Relaxed structures: Fm-3m ZrN(100) on Pm-3m CoAl(100)

10 cells of ZrN(100) on 13 of CoAl(100), with [021] along [032]; the film is strained by −0.8% and −0.8% in the plane and +0.5% along its normal. The learned potential PET-MAD placed the film on the substrate, for up to three pairs of terminations. DFT then relaxed up to 6 Å on each side of the interface, with the rest of the substrate held and the rest of the film rigid, and the same atoms of each slab alone.

The interface (65 Al, 65 Co, 60 N and 60 Zr atoms), relaxed in r2SCAN+rVV10:
250
Lattice="-8.4495 -5.633 0 5.633 -8.4495 0 0 0 40.32" pbc="T T F"
Al -1.41 -12.673 7.067
Al -4.226 -9.857 7.067
Al -1.41 -9.857 7.067
Al 1.407 -9.857 7.067
Al -7.043 -7.04 7.067
Al -4.226 -7.04 7.067
Al -1.41 -7.04 7.067
Al 1.407 -7.04 7.067
Al 4.223 -7.04 7.067
Al -4.226 -4.224 7.067
Al -1.41 -4.224 7.067
Al 1.407 -4.224 7.067
Al -1.41 -1.407 7.067
Co -2.817 -11.267 8.391
Co 0 -11.267 8.391
Co -5.634 -8.45 8.391
Co -2.817 -8.45 8.391
Co -0.001 -8.45 8.391
Co 2.816 -8.45 8.391
Co -5.634 -5.634 8.391
Co -2.817 -5.634 8.391
Co -0.001 -5.634 8.391
Co 2.816 -5.634 8.391
Co -2.817 -2.817 8.391
Co -0.001 -2.817 8.391
Co -0.001 0 8.391
Al -1.409 -12.675 9.845
Al -4.225 -9.858 9.845
Al -1.409 -9.858 9.845
Al 1.408 -9.858 9.845
Al -7.042 -7.042 9.845
Al -4.225 -7.042 9.845
Al -1.409 -7.041 9.845
Al 1.408 -7.041 9.845
Al 4.224 -7.041 9.845
Al -4.225 -4.225 9.845
Al -1.409 -4.225 9.845
Al 1.408 -4.225 9.845
Al -1.409 -1.409 9.845
Co -2.816 -11.266 11.236
Co 0.001 -11.266 11.236
Co -5.632 -8.45 11.236
Co -2.816 -8.45 11.236
Co 0.001 -8.45 11.236
Co 2.817 -8.45 11.236
Co -5.632 -5.633 11.236
Co -2.816 -5.633 11.236
Co 0.001 -5.633 11.236
Co 2.817 -5.633 11.236
Co -2.816 -2.817 11.236
Co 0.001 -2.817 11.236
Co 0.001 0 11.236
Al -1.408 -12.674 12.638
Al -4.225 -9.858 12.638
Al -1.408 -9.858 12.638
Al 1.408 -9.858 12.638
Al -7.041 -7.041 12.638
Al -4.225 -7.041 12.638
Al -1.408 -7.041 12.638
Al 1.408 -7.041 12.638
Al 4.225 -7.041 12.638
Al -4.225 -4.225 12.638
Al -1.408 -4.225 12.638
Al 1.408 -4.225 12.638
Al -1.408 -1.408 12.638
Co -2.817 -11.266 14.046
Co 0 -11.266 14.046
Co -5.633 -8.45 14.046
Co -2.817 -8.45 14.046
Co 0 -8.45 14.046
Co 2.817 -8.45 14.046
Co -5.633 -5.633 14.046
Co -2.817 -5.633 14.046
Co 0 -5.633 14.046
Co 2.817 -5.633 14.046
Co -2.817 -2.817 14.046
Co 0 -2.817 14.046
Co 0 0 14.046
Al -1.413 -9.86 15.449
Al 1.41 -9.862 15.449
Al -1.411 -7.037 15.449
Al 1.413 -7.039 15.449
Al -1.413 -12.689 15.469
Al -4.231 -9.855 15.471
Al -7.041 -7.041 15.509
Al -4.24 -7.037 15.469
Al 4.231 -7.044 15.471
Al -4.227 -4.231 15.471
Al -1.406 -4.218 15.471
Al 1.413 -4.209 15.469
Al -1.393 -1.413 15.469
Co -0.006 -11.274 16.815
Co 2.825 -8.455 16.815
Co -2.825 -8.444 16.815
Co 0 -8.449 16.831
Co 0.006 -5.624 16.815
Co -2.801 -11.268 16.872
Co -5.623 -8.433 16.917
Co -5.65 -5.623 16.917
Co -2.819 -5.648 16.872
Co 2.801 -5.63 16.872
Co -2.814 -2.801 16.872
Co 0.016 -2.826 16.917
Co -0.01 -0.016 16.917
Al -1.472 -12.734 18.307
Al -4.202 -9.96 18.308
Al -1.38 -9.811 18.254
Al 1.362 -9.829 18.254
Al -1.362 -7.069 18.254
Al 1.38 -7.087 18.254
Al -4.285 -6.978 18.307
Al 4.201 -6.938 18.308
Al -4.122 -4.201 18.307
Al -1.511 -4.248 18.308
Al 1.471 -4.164 18.307
Al -1.348 -1.471 18.307
Al -7.041 -7.041 18.605
Co -0.022 -11.316 19.445
Co 2.866 -8.472 19.446
Co -2.867 -8.427 19.445
Co 0.022 -5.583 19.445
Co -2.58 -11.185 19.74
Co -5.377 -8.582 19.731
Co 0 -8.449 19.749
Co 5.377 -8.316 19.731
Co -2.737 -5.869 19.74
Co 2.579 -5.713 19.74
Co -5.501 -5.376 19.731
Co -0.134 -3.072 19.731
Co -2.897 -2.58 19.739
Zr 0.329 -10.677 21.614
Zr -2.231 -8.777 21.615
Zr 2.228 -8.118 21.615
Zr -0.331 -6.218 21.615
Zr -1.641 -13.22 21.657
Zr -4.226 -11.264 21.661
N -2.001 -10.996 21.719
N 2.547 -10.448 21.719
N -4.582 -8.991 21.714
N -0.001 -8.448 21.732
N 4.58 -7.905 21.714
Zr -4.773 -6.808 21.657
N -2.549 -6.448 21.719
N 1.999 -5.9 21.719
N -5.092 -4.579 21.713
Zr -2.818 -4.223 21.661
N -0.544 -3.867 21.714
Zr 1.639 -3.676 21.657
Zr -0.862 -1.638 21.657
N -7.042 -7.04 21.981
N -4.226 -11.264 23.938
N 0.276 -10.703 23.941
N -2.257 -8.725 23.941
N 2.254 -8.171 23.941
N -0.278 -6.192 23.941
N -2.818 -4.223 23.938
N -1.687 -13.224 23.966
Zr -1.974 -10.981 24.017
Zr 2.532 -10.421 24.017
Zr -4.513 -9.01 24.024
Zr -0.001 -8.448 24.014
Zr 4.511 -7.886 24.024
Zr -7.043 -7.04 24.04
N -4.777 -6.762 23.966
Zr -2.534 -6.475 24.017
Zr 1.972 -5.915 24.017
Zr -5.072 -4.511 24.024
Zr -0.563 -3.935 24.024
N 1.685 -3.672 23.966
N -0.858 -1.684 23.966
Zr -1.691 -13.236 26.294
Zr -4.226 -11.264 26.294
N -1.973 -10.983 26.294
Zr 0.28 -10.701 26.294
N 2.534 -10.419 26.294
N -4.508 -9.011 26.294
Zr -2.254 -8.729 26.294
N -0.001 -8.448 26.294
Zr 2.252 -8.166 26.294
N 4.505 -7.885 26.294
N -7.042 -7.04 26.294
Zr -4.789 -6.758 26.294
N -2.536 -6.476 26.294
Zr -0.283 -6.195 26.294
N 1.97 -5.913 26.294
N -5.071 -4.505 26.294
Zr -2.818 -4.223 26.294
N -0.564 -3.941 26.294
Zr 1.689 -3.66 26.294
Zr -0.846 -1.688 26.294
N -1.691 -13.236 28.595
N -4.226 -11.264 28.595
Zr -1.973 -10.983 28.595
N 0.28 -10.701 28.595
Zr 2.534 -10.419 28.595
Zr -4.508 -9.011 28.595
N -2.254 -8.729 28.595
Zr -0.001 -8.448 28.595
N 2.252 -8.166 28.595
Zr 4.505 -7.885 28.595
Zr -7.042 -7.04 28.595
N -4.789 -6.758 28.595
Zr -2.536 -6.476 28.595
N -0.283 -6.195 28.595
Zr 1.97 -5.913 28.595
Zr -5.071 -4.505 28.595
N -2.818 -4.223 28.595
Zr -0.564 -3.941 28.595
N 1.689 -3.66 28.595
N -0.846 -1.688 28.595
Zr -1.692 -13.237 30.877
Zr -4.227 -11.265 30.877
N -1.972 -10.984 30.91
Zr 0.279 -10.702 30.877
N 2.534 -10.421 30.91
N -4.507 -9.013 30.91
Zr -2.256 -8.731 30.877
N -0.001 -8.449 30.91
Zr 2.251 -8.167 30.877
N 4.506 -7.886 30.91
N -7.042 -7.041 30.91
Zr -4.791 -6.759 30.877
N -2.535 -6.478 30.91
Zr -0.284 -6.196 30.877
N 1.971 -5.915 30.91
N -5.07 -4.506 30.91
Zr -2.819 -4.224 30.877
N -0.564 -3.943 30.91
Zr 1.687 -3.661 30.877
Zr -0.848 -1.689 30.877
Zr -1.973 -10.983 33.07
Zr 2.533 -10.42 33.07
Zr -4.508 -9.012 33.07
Zr -0.002 -8.448 33.07
Zr 4.505 -7.885 33.07
Zr -7.043 -7.04 33.07
Zr -2.536 -6.477 33.07
Zr 1.97 -5.913 33.07
Zr -5.071 -4.505 33.07
Zr -0.565 -3.942 33.07
N -1.69 -13.237 33.278
N -4.225 -11.265 33.278
N 0.281 -10.702 33.278
N -2.253 -8.73 33.278
N 2.253 -8.167 33.278
N -4.788 -6.759 33.278
N -0.282 -6.195 33.278
N -2.817 -4.224 33.278
N 1.69 -3.661 33.278
N -0.845 -1.689 33.278

The strained slab of Fm-3m ZrN(100) alone (60 N and 60 Zr atoms), relaxed in r2SCAN+rVV10:
120
Lattice="-8.4495 -5.633 0 5.633 -8.4495 0 0 0 25.6" pbc="T T F"
N -1.973 -10.981 7.005
N 2.534 -10.418 7.005
N -4.508 -9.01 7.005
N -0.001 -8.446 7.006
N 4.505 -7.883 7.005
N -7.043 -7.038 7.005
N -2.536 -6.475 7.005
N 1.97 -5.911 7.005
N -5.071 -4.503 7.005
N -0.565 -3.94 7.005
Zr -1.691 -13.234 7.182
Zr -4.226 -11.263 7.182
Zr 0.28 -10.7 7.182
Zr -2.255 -8.728 7.182
Zr 2.252 -8.165 7.182
Zr -4.789 -6.756 7.182
Zr -0.283 -6.193 7.182
Zr -2.818 -4.221 7.182
Zr 1.689 -3.658 7.182
Zr -0.846 -1.687 7.182
N -1.691 -13.234 9.35
N -4.226 -11.263 9.35
N 0.28 -10.699 9.35
N -2.254 -8.728 9.35
N 2.252 -8.165 9.35
N -4.789 -6.756 9.35
N -0.283 -6.193 9.35
N -2.818 -4.221 9.35
N 1.689 -3.658 9.35
N -0.846 -1.687 9.35
Zr -1.973 -10.981 9.379
Zr 2.534 -10.418 9.379
Zr -4.508 -9.009 9.379
Zr -0.001 -8.446 9.379
Zr 4.505 -7.883 9.379
Zr -7.043 -7.038 9.379
Zr -2.536 -6.475 9.379
Zr 1.97 -5.911 9.379
Zr -5.071 -4.503 9.379
Zr -0.565 -3.94 9.379
Zr -1.691 -13.234 11.65
Zr -4.226 -11.263 11.65
N -1.973 -10.981 11.65
Zr 0.28 -10.699 11.65
N 2.534 -10.418 11.65
N -4.508 -9.009 11.65
Zr -2.254 -8.728 11.65
N -0.001 -8.446 11.65
Zr 2.252 -8.164 11.65
N 4.505 -7.883 11.65
N -7.042 -7.038 11.65
Zr -4.789 -6.756 11.65
N -2.536 -6.475 11.65
Zr -0.283 -6.193 11.65
N 1.97 -5.911 11.65
N -5.071 -4.503 11.65
Zr -2.818 -4.221 11.65
N -0.564 -3.94 11.65
Zr 1.689 -3.658 11.65
Zr -0.846 -1.687 11.65
N -1.691 -13.234 13.951
N -4.226 -11.263 13.951
Zr -1.973 -10.981 13.951
N 0.28 -10.699 13.951
Zr 2.534 -10.418 13.951
Zr -4.508 -9.009 13.951
N -2.254 -8.728 13.951
Zr -0.001 -8.446 13.951
N 2.252 -8.164 13.951
Zr 4.505 -7.883 13.951
Zr -7.042 -7.038 13.951
N -4.789 -6.756 13.951
Zr -2.536 -6.475 13.951
N -0.283 -6.193 13.951
Zr 1.97 -5.911 13.951
Zr -5.071 -4.503 13.951
N -2.818 -4.221 13.951
Zr -0.564 -3.94 13.951
N 1.689 -3.658 13.951
N -0.846 -1.687 13.951
Zr -1.692 -13.235 16.234
Zr -4.227 -11.264 16.234
Zr 0.279 -10.7 16.234
Zr -2.256 -8.729 16.234
Zr 2.251 -8.166 16.234
Zr -4.791 -6.757 16.234
Zr -0.284 -6.194 16.234
Zr -2.819 -4.223 16.234
Zr 1.687 -3.659 16.234
Zr -0.848 -1.688 16.234
N -1.972 -10.982 16.266
N 2.534 -10.419 16.266
N -4.507 -9.011 16.266
N -0.001 -8.448 16.266
N 4.506 -7.884 16.266
N -7.042 -7.039 16.266
N -2.535 -6.476 16.266
N 1.971 -5.913 16.266
N -5.07 -4.505 16.266
N -0.564 -3.941 16.266
Zr -1.973 -10.981 18.426
Zr 2.533 -10.418 18.426
Zr -4.508 -9.01 18.426
Zr -0.002 -8.447 18.426
Zr 4.505 -7.883 18.426
Zr -7.043 -7.038 18.426
Zr -2.536 -6.475 18.426
Zr 1.97 -5.912 18.426
Zr -5.071 -4.504 18.426
Zr -0.565 -3.94 18.426
N -1.69 -13.235 18.634
N -4.225 -11.264 18.634
N 0.281 -10.7 18.634
N -2.253 -8.729 18.634
N 2.253 -8.165 18.634
N -4.788 -6.757 18.634
N -0.282 -6.194 18.634
N -2.817 -4.222 18.634
N 1.69 -3.659 18.634
N -0.845 -1.687 18.634
